Relaxed crystal structures

Cu9Fe9S16 (P-42m), relaxed in r2SCAN:
{"group": "P-42m", "cell": {"a": 10.511, "c": 5.37}, "sites": [["Cu", "1a", 0, 0, 0], ["Cu", "4j", 0.2428, 0.5, 0.5], ["Cu", "4n", 0.2516, 0.2516, 0.0109], ["Fe", "1b", 0.5, 0.5, 0.5], ["Fe", "1c", 0, 0, 0.5], ["Fe", "1d", 0.5, 0.5, 0], ["Fe", "2e", 0.5, 0, 0], ["Fe", "4k", 0.2581, 0, 0.5], ["S", "4n", 0.1272, 0.1272, 0.7434], ["S", "4n", 0.3754, 0.3754, 0.7486], ["S", "8o", 0.1232, 0.3752, 0.2436]]}

Ca6FeSb2 (P-62m), relaxed in r2SCAN:
{"group": "P-62m", "cell": {"a": 8.353, "c": 4.657}, "sites": [["Ca", "3f", 0.4161, 0, 0], ["Ca", "3g", 0.7487, 0, 0.5], ["Fe", "1a", 0, 0, 0], ["Sb", "2d", "1/3", "2/3", 0.5]]}

K2Fe5Se5 (I4/m), relaxed in r2SCAN:
{"group": "I4/m", "cell": {"a": 8.639, "c": 14.63}, "sites": [["K", "8h", 0.1263, 0.3128, 0], ["Fe", "4d", 0, 0.5, 0.25], ["Fe", "16i", 0.092, 0.8161, 0.2438], ["Se", "4e", 0, 0, 0.1242], ["Se", "16i", 0.103, 0.2991, 0.3518]]}
